Relaxed structures from a DFT study of these cases, among others:
- HfCl4 adsorbed on a full inhibitor layer of 3-hexyne (bound by hexyne + H* → C6H11*; 2.8 per nm²) on Cu2O(100) with 5.6 bridging OH per nm² (a model of copper's native oxide)
- the reaction HfCl4 → HfCl3* + Cl* at a full inhibitor layer of 3-hexyne (bound by hexyne + H* → C6H11*; 2.8 per nm²) on Cu2O(100) with 5.6 bridging OH per nm² (a model of copper's native oxide)
- the reaction O-H* + HfCl4 → O-HfCl3* + HCl at a full inhibitor layer of 3-hexyne (bound by hexyne + H* → C6H11*; 2.8 per nm²) on Cu2O(100) with 5.6 bridging OH per nm² (a model of copper's native oxide)
- the reaction HfCl4 → HfCl4* (between the inhibitors) at a full inhibitor layer of 3-hexyne (bound by hexyne + H* → C6H11*; 2.8 per nm²) on Cu2O(100) with 5.6 bridging OH per nm² (a model of copper's native oxide)
- the reaction O-[C6H11]* + HfCl4 → O-HfCl3* + [C6H11]Cl at a full inhibitor layer of 3-hexyne (bound by hexyne + H* → C6H11*; 2.8 per nm²) on Cu2O(100) with 5.6 bridging OH per nm² (a model of copper's native oxide)
- HfCl4 adsorbed on a full inhibitor layer of 3-hexyne (bound by hexyne + H* → C6H11*; 2.8 per nm²), less one molecule per cell, on Cu2O(100) with 5.6 bridging OH per nm² (a model of copper's native oxide)
- the reaction HfCl4 → HfCl3* + Cl* at a full inhibitor layer of 3-hexyne (bound by hexyne + H* → C6H11*; 2.8 per nm²), less one molecule per cell, on Cu2O(100) with 5.6 bridging OH per nm² (a model of copper's native oxide)
- the reaction O-H* + HfCl4 → O-HfCl3* + HCl at a full inhibitor layer of 3-hexyne (bound by hexyne + H* → C6H11*; 2.8 per nm²), less one molecule per cell, on Cu2O(100) with 5.6 bridging OH per nm² (a model of copper's native oxide)

They can include metastable forms and reference structures, such as a clean host or a free molecule. Learned potentials proposed many of the starting structures, and made any amorphous part.

A slab (C24Cu64H56O40), relaxed in r2SCAN+rVV10 with the first 56 atoms held:
184
Lattice="11.9648 0 0 0 11.9648 0 0 0 27.5" pbc="T T F"
H 2.984 0.804 6.008
H 8.967 0.816 6.012
H 5.975 3.802 6.002
H 11.955 3.81 6.005
H 2.991 6.791 6.003
H 8.97 6.787 6
H 5.982 9.79 6.003
H 11.963 9.783 6.015
O 5.976 2.989 6.521
O 11.957 2.994 6.521
O 2.989 5.976 6.522
O 8.971 5.975 6.521
O 5.98 8.975 6.521
O 11.962 8.967 6.53
O 2.984 11.954 6.526
O 8.966 11.963 6.525
Cu 1.565 0.014 7.71
Cu 4.402 0.014 7.711
Cu 7.549 0.019 7.711
Cu 10.384 0.017 7.71
Cu 1.411 3.013 7.706
Cu 4.558 3.011 7.706
Cu 7.394 3.013 7.707
Cu 10.54 3.014 7.707
Cu 1.57 6.001 7.706
Cu 4.406 5.999 7.708
Cu 7.552 5.999 7.706
Cu 10.388 6.001 7.708
Cu 1.416 8.988 7.714
Cu 4.563 8.997 7.706
Cu 7.397 8.995 7.708
Cu 10.542 8.988 7.713
O 5.975 0.001 8.656
O 2.984 2.989 8.651
O 8.967 2.991 8.653
O 5.98 5.982 8.652
O 11.962 5.983 8.652
O 2.992 8.972 8.655
O 8.968 8.971 8.656
O 11.957 11.963 8.655
Cu 2.983 1.487 9.713
Cu 5.978 1.505 9.71
Cu 8.969 1.488 9.714
Cu 11.959 1.503 9.708
Cu 2.985 4.491 9.708
Cu 5.98 4.481 9.716
Cu 8.97 4.493 9.71
Cu 11.96 4.482 9.714
Cu 2.989 7.469 9.715
Cu 5.978 7.486 9.708
Cu 8.969 7.469 9.718
Cu 11.961 7.485 9.71
Cu 2.986 10.476 9.71
Cu 5.977 10.463 9.717
Cu 8.969 10.476 9.71
Cu 11.958 10.46 9.715
O 2.999 -0.001 10.791
O 0.107 2.99 10.774
O 5.869 2.99 10.782
O 2.919 5.982 10.78
O 9.009 5.979 10.792
O 0.012 8.968 10.806
O 5.928 8.968 10.803
O 9.009 11.958 10.784
Cu 10.542 2.926 11.775
Cu 7.42 2.951 11.76
Cu 7.473 5.947 11.802
Cu 4.414 5.983 11.831
Cu 7.488 11.919 11.813
Cu 1.565 0.028 11.944
Cu 4.491 0 11.869
Cu 1.526 2.982 11.937
Cu 4.415 2.993 11.912
Cu 1.476 5.974 11.908
Cu 10.478 5.959 11.899
Cu 7.45 8.936 11.857
Cu 10.496 8.925 11.911
Cu 1.461 9.081 11.944
Cu 4.436 9.063 11.905
Cu 10.507 11.934 11.856
O 8.981 2.897 12.72
O 5.943 5.932 12.824
O 8.959 8.878 12.931
O 0.029 11.916 12.941
O 6.01 11.918 12.902
O 0 5.951 12.985
O 2.955 9.272 13.009
O 2.973 3.002 13.055
Cu 3.198 1.247 13.719
Cu 8.877 1.377 13.742
Cu 8.922 4.463 13.666
Cu 6.067 1.558 13.815
Cu 5.956 4.366 13.787
Cu 5.967 7.494 13.782
Cu 2.882 7.623 13.817
Cu 6 10.319 13.825
Cu 11.747 1.508 13.894
Cu 11.765 4.382 13.917
Cu 3.043 4.647 13.863
Cu 8.701 7.346 13.911
Cu 0.043 7.573 13.857
Cu 11.855 10.376 13.926
Cu 8.849 10.463 13.852
Cu 3.107 10.865 14.015
O 8.637 5.796 14.923
O 8.628 11.953 14.924
O 6.013 2.974 15.007
O 11.458 2.951 15.027
O 2.959 6.151 14.959
O 6.03 8.884 14.992
O 11.859 8.951 15.115
H 3.394 1.307 15.496
H 6.847 3.099 15.494
C 3.313 0.184 15.567
H 5.245 8.786 15.551
H 9.301 11.963 15.615
H 0.15 2.825 15.725
H 5.449 11.831 15.665
H 10.749 6.751 15.781
O 1.048 0.74 15.978
H 9.243 3.62 15.989
H 2.153 3.849 16.089
H 4.586 4.447 16.204
C 8.226 5.418 16.168
C 3.507 6.277 16.198
H 3.229 8.336 16.207
C 10.994 8.824 16.169
C 2.006 11.963 16.236
C 4.576 11.71 16.32
H 7.739 7.431 16.434
H 10.738 10.871 16.351
C 8.556 4.191 16.618
H 6.373 6.382 16.584
C 10.834 7.415 16.65
H 4.542 10.643 16.559
C 3.86 4.971 16.841
C 3.64 7.491 16.768
C 10.445 9.9 16.755
H 1.246 10.069 16.752
C 7.43 6.476 16.873
H 7.75 1.577 16.973
C 2.64 4.067 17.046
H 0.982 7.031 16.994
H 7.665 9.525 16.956
H 9.898 7.318 17.195
H 4.959 1.617 17.327
C 1.816 10.859 17.254
H 7.978 11.217 17.273
H 2.937 3.115 17.488
C 0.031 6.956 17.526
H 2.772 10.423 17.544
C 4.81 0.565 17.587
H 9.392 1.774 17.584
H 1.904 4.541 17.698
C 8.093 10.214 17.686
C 8.341 2.003 17.789
H 4.346 5.155 17.801
H 11.854 5.915 17.824
C 8.134 3.512 17.892
C 9.564 9.886 17.968
H 5.699 0.221 18.12
H 7.08 3.714 18.112
C 4.161 7.775 18.145
H 4.705 8.729 18.135
H 0.127 11.84 18.172
H 3.957 0.5 18.269
C 7.571 6.544 18.391
H 4.901 7.026 18.433
H 0.1 7.567 18.428
H 9.626 8.914 18.464
C 1.045 11.342 18.479
H 7.504 10.162 18.606
H 8.056 1.494 18.712
H 8.613 6.433 18.697
H 9.951 10.613 18.693
H 8.701 3.887 18.754
H 7.216 7.511 18.752
H 6.999 5.77 18.902
H 2.317 8.582 18.972
H 1.636 0.087 19.062
H 0.783 10.503 19.125
C 3.073 7.836 19.22
H 2.565 6.872 19.303
H 3.496 8.088 20.196

A slab (C24Cu64H56O40), relaxed in r2SCAN+rVV10 with the first 56 atoms held:
184
Lattice="11.9648 0 0 0 11.9648 0 0 0 27.5" pbc="T T F"
H 2.984 0.804 6.008
H 8.967 0.816 6.012
H 5.975 3.802 6.002
H 11.955 3.81 6.005
H 2.991 6.791 6.003
H 8.97 6.787 6
H 5.982 9.79 6.003
H 11.963 9.783 6.015
O 5.976 2.989 6.521
O 11.957 2.994 6.521
O 2.989 5.976 6.522
O 8.971 5.975 6.521
O 5.98 8.975 6.521
O 11.962 8.967 6.53
O 2.984 11.954 6.526
O 8.966 11.963 6.525
Cu 1.565 0.014 7.71
Cu 4.402 0.014 7.711
Cu 7.549 0.019 7.711
Cu 10.384 0.017 7.71
Cu 1.411 3.013 7.706
Cu 4.558 3.011 7.706
Cu 7.394 3.013 7.707
Cu 10.54 3.014 7.707
Cu 1.57 6.001 7.706
Cu 4.406 5.999 7.708
Cu 7.552 5.999 7.706
Cu 10.388 6.001 7.708
Cu 1.416 8.988 7.714
Cu 4.563 8.997 7.706
Cu 7.397 8.995 7.708
Cu 10.542 8.988 7.713
O 5.975 0.001 8.656
O 2.984 2.989 8.651
O 8.967 2.991 8.653
O 5.98 5.982 8.652
O 11.962 5.983 8.652
O 2.992 8.972 8.655
O 8.968 8.971 8.656
O 11.957 11.963 8.655
Cu 2.983 1.487 9.713
Cu 5.978 1.505 9.71
Cu 8.969 1.488 9.714
Cu 11.959 1.503 9.708
Cu 2.985 4.491 9.708
Cu 5.98 4.481 9.716
Cu 8.97 4.493 9.71
Cu 11.96 4.482 9.714
Cu 2.989 7.469 9.715
Cu 5.978 7.486 9.708
Cu 8.969 7.469 9.718
Cu 11.961 7.485 9.71
Cu 2.986 10.476 9.71
Cu 5.977 10.463 9.717
Cu 8.969 10.476 9.71
Cu 11.958 10.46 9.715
O 2.956 0 10.795
O 0.156 2.991 10.772
O 5.908 2.99 10.786
O 2.958 5.981 10.781
O 8.966 5.977 10.787
O 0 8.968 10.805
O 5.944 8.969 10.802
O 8.978 11.959 10.785
Cu 7.461 2.945 11.769
Cu 10.601 2.923 11.785
Cu 7.459 5.947 11.833
Cu 7.459 11.924 11.822
Cu 4.433 0.012 11.894
Cu 1.582 2.982 11.934
Cu 4.461 2.985 11.922
Cu 1.496 6.008 11.879
Cu 4.434 5.987 11.858
Cu 10.452 5.982 11.859
Cu 7.457 8.941 11.868
Cu 10.487 8.934 11.916
Cu 1.457 9.067 11.935
Cu 4.453 9.055 11.9
Cu 10.474 11.93 11.858
Cu 1.502 11.959 11.931
O 9.033 2.885 12.718
O 5.948 5.937 12.877
O 11.951 6.017 12.91
O 8.957 8.877 12.949
O 5.969 11.929 12.9
O 2.963 9.238 12.988
O 11.942 11.893 12.954
O 3.027 3 13.066
Cu 2.988 1.232 13.739
Cu 8.919 1.377 13.748
Cu 9.018 4.457 13.658
Cu 6.096 1.558 13.819
Cu 5.991 4.359 13.811
Cu 6.008 7.509 13.813
Cu 0.061 7.601 13.841
Cu 2.891 7.602 13.821
Cu 6.026 10.336 13.83
Cu 0.139 1.497 13.929
Cu 0.03 4.454 13.857
Cu 3.035 4.633 13.9
Cu 8.764 7.328 13.921
Cu 8.885 10.471 13.862
Cu 11.845 10.356 13.967
Cu 2.994 10.837 13.984
O 8.774 5.778 14.942
O 8.724 11.964 14.946
O 0.207 3.029 14.991
O 6.064 2.961 15.02
O 2.98 6.147 14.986
O 6.091 8.913 15.007
O 11.903 8.922 15.155
H 3.008 1.256 15.534
H 6.902 3.083 15.497
H 5.262 0.008 15.555
C 3.107 0.131 15.562
H 5.311 8.814 15.574
H 9.438 11.961 15.595
H 11.502 3.002 15.684
H 10.999 6.637 15.833
O 0.756 0.201 15.881
H 9.188 3.537 15.955
H 4.589 4.428 16.168
C 8.324 5.407 16.169
C 3.578 6.294 16.199
H 3.293 8.353 16.191
C 11.038 8.732 16.203
C 1.848 11.682 16.22
C 4.438 11.787 16.257
H 2.109 3.94 16.352
H 10.668 10.754 16.392
H 7.939 7.44 16.47
H 4.505 10.72 16.493
C 8.574 4.157 16.616
H 6.517 6.456 16.551
C 10.981 7.317 16.694
C 3.728 7.517 16.748
C 10.415 9.77 16.784
C 3.953 5.002 16.855
C 7.567 6.492 16.877
H 7.783 1.54 16.964
H 7.611 9.566 16.951
H 1.343 9.779 16.966
H 1.134 7.11 17.147
H 4.779 1.716 17.233
C 2.727 4.161 17.227
H 10.033 7.142 17.197
C 1.853 10.671 17.346
H 8.07 11.207 17.357
C 4.687 0.661 17.506
C 0.167 6.977 17.636
H 2.865 10.379 17.623
H 9.384 1.747 17.675
H 3.036 3.21 17.665
H 4.548 5.204 17.749
C 8.092 10.178 17.718
C 8.322 1.979 17.808
C 8.105 3.488 17.881
H 5.615 0.36 17.998
H 7.04 3.684 18.049
H 2.104 4.685 17.953
H 0.094 5.937 17.962
C 9.528 9.714 17.988
C 4.294 7.811 18.106
H 4.787 8.792 18.087
H 3.871 0.564 18.228
H 5.084 7.097 18.345
H 0.097 11.525 18.268
C 7.658 6.517 18.4
H 9.512 8.701 18.398
H 0.141 7.618 18.521
H 7.492 10.132 18.632
C 1.095 11.205 18.561
H 7.984 1.483 18.719
H 8.685 6.362 18.738
H 8.627 3.879 18.762
H 7.326 7.488 18.771
H 9.955 10.346 18.777
H 7.04 5.754 18.871
H 1.611 0.095 19.005
H 2.458 8.507 19.048
C 3.261 7.794 19.236
H 2.807 6.805 19.322
H 1.001 10.432 19.326
H 3.724 8.045 20.194

A slab (C24Cl4Cu64H56HfO40), relaxed in r2SCAN+rVV10 with the first 56 atoms held:
189
Lattice="11.9648 0 0 0 11.9648 0 0 0 30" pbc="T T F"
H 2.984 0.804 6.008
H 8.967 0.816 6.012
H 5.975 3.802 6.002
H 11.955 3.81 6.005
H 2.991 6.791 6.003
H 8.97 6.787 6
H 5.982 9.79 6.003
H 11.963 9.783 6.015
O 5.976 2.989 6.521
O 11.957 2.994 6.521
O 2.989 5.976 6.522
O 8.971 5.975 6.521
O 5.98 8.975 6.521
O 11.962 8.967 6.53
O 2.984 11.954 6.526
O 8.966 11.963 6.525
Cu 1.565 0.014 7.71
Cu 4.402 0.014 7.711
Cu 7.549 0.019 7.712
Cu 10.384 0.017 7.71
Cu 1.411 3.013 7.706
Cu 4.558 3.011 7.706
Cu 7.394 3.013 7.707
Cu 10.54 3.014 7.707
Cu 1.57 6.001 7.707
Cu 4.406 5.999 7.709
Cu 7.552 5.999 7.706
Cu 10.388 6.001 7.708
Cu 1.416 8.988 7.714
Cu 4.563 8.997 7.707
Cu 7.397 8.995 7.708
Cu 10.542 8.988 7.713
O 5.975 0.001 8.656
O 2.984 2.989 8.651
O 8.967 2.991 8.653
O 5.98 5.982 8.652
O 11.962 5.983 8.652
O 2.992 8.972 8.655
O 8.968 8.971 8.656
O 11.957 11.963 8.655
Cu 2.983 1.487 9.713
Cu 5.978 1.505 9.71
Cu 8.969 1.488 9.714
Cu 11.959 1.503 9.708
Cu 2.985 4.491 9.708
Cu 5.98 4.481 9.716
Cu 8.97 4.493 9.71
Cu 11.96 4.482 9.714
Cu 2.989 7.469 9.715
Cu 5.978 7.486 9.708
Cu 8.969 7.469 9.718
Cu 11.961 7.485 9.71
Cu 2.986 10.476 9.71
Cu 5.977 10.463 9.717
Cu 8.969 10.476 9.71
Cu 11.958 10.46 9.715
O 2.925 0.003 10.789
O 0.081 2.985 10.788
O 5.823 2.989 10.767
O 2.928 5.986 10.784
O 9.11 5.977 10.783
O 0.03 8.967 10.804
O 5.932 8.969 10.806
O 9.02 11.959 10.785
Cu 7.381 2.937 11.728
Cu 10.515 2.921 11.797
Cu 4.452 6.018 11.799
Cu 7.563 5.982 11.764
Cu 7.484 8.928 11.835
Cu 7.471 11.863 11.774
Cu 1.506 3.022 11.945
Cu 4.343 3.033 11.863
Cu 10.559 5.86 11.916
Cu 10.493 8.916 11.875
Cu 1.47 9.088 11.946
Cu 4.431 9.091 11.912
Cu 4.408 11.93 11.872
Cu 10.504 11.948 11.877
Cu 1.526 0.087 11.98
Cu 1.525 5.875 11.953
O 8.924 2.871 12.709
O 6.019 6 12.743
O 5.965 11.789 12.827
O 8.987 8.875 12.931
O 0.004 0.031 13.004
O 0.061 5.71 13.033
O 2.937 9.324 13.027
O 2.95 3.108 13.057
Cu 3.204 1.352 13.73
Cu 5.938 1.446 13.687
Cu 8.733 1.351 13.721
Cu 5.964 4.412 13.664
Cu 8.834 4.447 13.656
Cu 11.82 7.363 13.792
Cu 6.142 7.52 13.759
Cu 6.119 10.248 13.824
Cu 3.328 4.72 13.93
Cu 8.838 7.321 13.929
Cu 3.245 7.726 13.872
Cu 11.7 10.385 13.851
Cu 8.843 10.461 13.869
Cu 11.504 1.538 13.95
Cu 11.563 4.207 14.006
Cu 2.984 10.976 13.968
O 5.787 2.932 14.754
O 11.655 8.849 14.883
O 8.482 11.95 14.921
O 8.74 5.766 14.954
O 3.627 6.278 14.961
O 6.364 8.859 15.009
O 11.092 2.846 15.27
H 10.137 2.834 15.452
H 6.449 2.982 15.458
C 3.255 0.265 15.599
H 3.338 1.38 15.606
H 5.65 8.683 15.649
H 5.385 0.095 15.713
H 9.054 0.096 15.697
H 8.416 3.449 15.82
Cl 1.764 3.857 15.894
H 1.417 7.201 16
H 4.584 10.545 16.017
O 1.01 0.768 16.123
H 10.951 6.556 16.073
C 11.04 8.687 16.106
H 10.363 10.632 16.092
H 4.452 4.365 16.191
C 8.295 5.473 16.218
C 4.142 6.448 16.213
H 3.657 8.461 16.206
H 1.039 10.044 16.215
C 4.518 11.619 16.22
C 1.984 11.9 16.179
C 8.154 4.187 16.591
H 7.028 7.092 16.68
C 11.335 7.357 16.724
H 8.713 7.47 16.661
C 10.364 9.703 16.66
C 4.175 7.679 16.766
C 4.658 5.196 16.867
H 5.749 5.255 16.928
C 0.866 7.153 16.943
H 2.651 10.014 16.898
C 1.731 10.595 16.861
C 8.003 6.712 17.01
H 7.397 1.607 17.058
Hf 0.241 2.444 17.171
H 7.661 9.487 17.188
H 5.924 2.549 17.353
H 1.054 6.176 17.382
H 8.104 11.157 17.52
Cl 10.2 1.133 17.598
H 1.275 7.912 17.609
C 6.921 2.32 17.74
H 10.805 7.256 17.67
C 4.633 11.863 17.723
C 7.756 3.584 17.906
C 8.203 10.132 17.883
H 4.469 0.949 17.96
H 5.361 8.962 17.983
C 9.677 9.73 17.986
C 4.76 8.05 18.096
H 5.625 11.577 18.076
H 2.99 4.932 18.24
C 4.078 4.873 18.246
C 1.097 10.715 18.245
H 0.208 11.34 18.209
Cl 11.254 4.311 18.29
H 3.897 11.286 18.282
H 5.465 7.281 18.412
H 8.657 3.34 18.479
H 4.345 3.853 18.531
H 7.189 4.288 18.51
C 8.056 6.633 18.531
H 9.767 8.759 18.475
H 0.792 9.727 18.59
H 10.179 10.448 18.643
H 6.79 1.815 18.698
Cl 1.769 1.984 18.916
H 8.962 6.13 18.874
H 8.036 7.64 18.947
H 7.72 10.085 18.863
H 4.451 5.54 19.021
H 7.203 6.107 18.957
H 3.06 9.105 18.958
H 1.786 11.145 18.971
C 3.736 8.288 19.208
H 3.126 7.399 19.377
H 4.235 8.548 20.145

A slab (C24Cl3Cu64H55HfO40), relaxed in r2SCAN+rVV10 with the first 56 atoms held:
187
Lattice="11.9648 0 0 0 11.9648 0 0 0 30" pbc="T T F"
H 2.984 0.804 6.008
H 8.967 0.816 6.012
H 5.975 3.802 6.002
H 11.955 3.81 6.005
H 2.991 6.791 6.003
H 8.97 6.787 6
H 5.982 9.79 6.003
H 11.963 9.783 6.015
O 5.976 2.989 6.521
O 11.957 2.994 6.521
O 2.989 5.976 6.522
O 8.971 5.975 6.521
O 5.98 8.975 6.521
O 11.962 8.967 6.53
O 2.984 11.954 6.526
O 8.966 11.963 6.525
Cu 1.565 0.014 7.71
Cu 4.402 0.014 7.711
Cu 7.549 0.019 7.712
Cu 10.384 0.017 7.71
Cu 1.411 3.013 7.706
Cu 4.558 3.011 7.706
Cu 7.394 3.013 7.707
Cu 10.54 3.014 7.707
Cu 1.57 6.001 7.707
Cu 4.406 5.999 7.709
Cu 7.552 5.999 7.706
Cu 10.388 6.001 7.708
Cu 1.416 8.988 7.714
Cu 4.563 8.997 7.707
Cu 7.397 8.995 7.708
Cu 10.542 8.988 7.713
O 5.975 0.001 8.656
O 2.984 2.989 8.651
O 8.967 2.991 8.653
O 5.98 5.982 8.652
O 11.962 5.983 8.652
O 2.992 8.972 8.655
O 8.968 8.971 8.656
O 11.957 11.963 8.655
Cu 2.983 1.487 9.713
Cu 5.978 1.505 9.71
Cu 8.969 1.488 9.714
Cu 11.959 1.503 9.708
Cu 2.985 4.491 9.708
Cu 5.98 4.481 9.716
Cu 8.97 4.493 9.71
Cu 11.96 4.482 9.714
Cu 2.989 7.469 9.715
Cu 5.978 7.486 9.708
Cu 8.969 7.469 9.718
Cu 11.961 7.485 9.71
Cu 2.986 10.476 9.71
Cu 5.977 10.463 9.717
Cu 8.969 10.476 9.71
Cu 11.958 10.46 9.715
O 2.923 0.001 10.787
O 0.11 2.987 10.786
O 5.781 2.988 10.774
O 3.001 5.984 10.78
O 9.042 5.979 10.781
O 0.038 8.969 10.805
O 5.941 8.968 10.808
O 9.02 11.959 10.784
Cu 7.351 2.951 11.721
Cu 10.496 2.956 11.724
Cu 7.526 5.963 11.809
Cu 7.488 8.927 11.844
Cu 7.468 11.881 11.769
Cu 4.333 3.039 11.926
Cu 10.529 5.949 11.858
Cu 1.566 5.954 11.901
Cu 4.479 5.997 11.857
Cu 10.51 8.928 11.891
Cu 1.483 9.046 11.948
Cu 4.449 9.051 11.925
Cu 4.404 11.913 11.868
Cu 10.506 11.923 11.875
Cu 1.528 0.051 11.981
Cu 1.504 3.04 11.992
O 8.921 2.923 12.663
O 6.017 5.955 12.841
O 5.961 11.803 12.82
O 0.065 5.882 12.924
O 8.995 8.882 12.937
O 2.954 9.24 13.035
O 0.007 11.96 13.003
O 2.936 3.096 13.131
Cu 3.185 1.285 13.684
Cu 5.966 1.449 13.705
Cu 8.78 1.405 13.69
Cu 8.879 4.451 13.687
Cu 11.559 1.617 13.783
Cu 5.995 4.365 13.756
Cu 6.163 7.509 13.795
Cu 11.905 7.469 13.814
Cu 6.13 10.258 13.809
Cu 11.615 4.36 13.851
Cu 8.88 7.335 13.943
Cu 3.226 7.637 13.9
Cu 11.769 10.374 13.913
Cu 8.875 10.476 13.856
Cu 2.97 10.888 13.979
Cu 3.312 4.657 14.073
O 8.542 0.02 14.872
O 5.886 2.885 14.851
O 11.252 2.99 15.002
O 8.841 5.787 14.969
O 6.369 8.881 15.009
O 11.804 8.876 15.002
O 3.593 6.232 15.067
H 3.312 1.282 15.525
H 6.623 2.908 15.479
H 5.399 0.022 15.623
H 9.114 0.148 15.648
C 3.262 0.166 15.575
H 5.642 8.712 15.638
H 8.777 3.489 15.934
H 11.014 6.562 16.103
H 1.492 7.189 16.13
H 4.621 10.512 16.128
O 1.024 0.645 16.156
H 3.584 8.464 16.226
C 11.138 8.684 16.194
H 10.444 10.622 16.163
C 4.554 11.6 16.206
C 2.029 11.812 16.229
H 4.647 4.424 16.303
C 8.433 5.501 16.253
C 4.183 6.48 16.27
Cl 2.271 3.392 16.369
H 1.151 9.941 16.53
Hf 0.068 2.401 16.635
H 7.132 7.127 16.618
C 8.402 4.219 16.66
H 8.81 7.505 16.68
C 10.44 9.693 16.732
C 11.394 7.334 16.79
C 4.176 7.732 16.778
C 4.819 5.292 16.94
H 5.904 5.426 16.951
C 8.087 6.75 17.006
C 0.912 7.09 17.049
H 7.486 1.686 17.126
C 1.835 10.599 17.074
H 7.72 9.465 17.185
H 2.775 10.063 17.18
H 1.074 6.083 17.434
Cl 10.189 1.046 17.452
H 6.096 2.734 17.453
H 8.158 11.138 17.493
C 4.718 0.066 17.662
H 10.83 7.221 17.716
H 4.548 1.139 17.764
C 7.077 2.426 17.821
H 1.307 7.803 17.775
H 5.342 9.125 17.9
C 8.242 10.122 17.882
C 8.008 3.624 17.978
C 9.713 9.722 18.036
H 5.726 11.809 18.014
C 4.819 8.173 18.061
H 5.601 7.465 18.334
H 0.263 11.434 18.306
H 4.014 11.514 18.316
Cl 11.649 3.936 18.422
H 3.237 5.03 18.414
C 4.325 4.991 18.358
C 1.214 10.922 18.433
H 8.91 3.299 18.506
C 8.062 6.699 18.528
H 9.792 8.754 18.534
H 7.52 4.35 18.62
H 4.635 3.986 18.652
H 10.193 10.447 18.703
H 6.928 1.922 18.778
H 7.73 10.096 18.848
H 7.198 6.162 18.916
H 8.958 6.219 18.926
H 8.003 7.711 18.926
H 1.022 9.999 18.981
H 1.873 11.549 19.039
H 4.729 5.687 19.092
H 3.142 9.141 19.069
C 3.868 8.349 19.25
H 3.312 7.433 19.447
H 4.427 8.616 20.15
